Relaxed point defects in AsMg3Rh4 (Im-3m)

Each is one defect in a periodic cell, named by the atoms that it adds and removes. Nearby atoms may have rearranged, and its site needn't be the most stable one. Unless it was free, the lattice is the bulk crystal's, which may come from another functional.

One interstitial H atom (As4HMg12Rh16), relaxed in r2SCAN with the lattice free:
33
Lattice="-6.1183 -6.1306 0.0306 -0.0306 6.1306 6.1183 -6.0878 0 -6.0877" pbc="T T T"
Rh -7.586 -1.549 -4.565
Rh -10.627 -4.603 -4.532
Mg -6.081 0.01 -3.059
Mg -12.166 -3.071 -3.014
As -9.13 -3.071 -3.022
Mg -9.129 -0.003 -3.023
Rh -7.62 -4.603 -1.525
Rh -10.665 -1.548 -1.486
Rh -7.62 -1.54 -1.525
Rh -7.631 1.541 -1.523
Rh -4.547 1.536 -1.517
H -4.707 -3.071 -1.356
Rh -4.629 -1.395 -1.434
Mg -9.137 -3.071 0.014
Mg -9.123 -0.021 0.049
Mg -3.004 0.01 0.018
As -6.092 0.062 0.029
Mg -6.082 3.059 0.018
As -6.092 6.057 0.029
Mg -6.117 -3.071 0.053
Rh -7.59 -1.517 1.527
Rh -1.472 1.506 1.496
Rh -4.539 -1.54 1.556
Rh -7.617 1.537 1.553
Rh -4.541 1.541 1.568
Rh -4.541 4.578 1.568
As -2.875 3.059 2.899
Mg -9.159 -0.009 3.096
Mg -6.112 -0.021 3.059
Mg -6.076 3.059 3.089
Rh -1.544 4.578 4.565
Rh -4.66 1.383 4.684
Mg -3.065 3.059 6.101
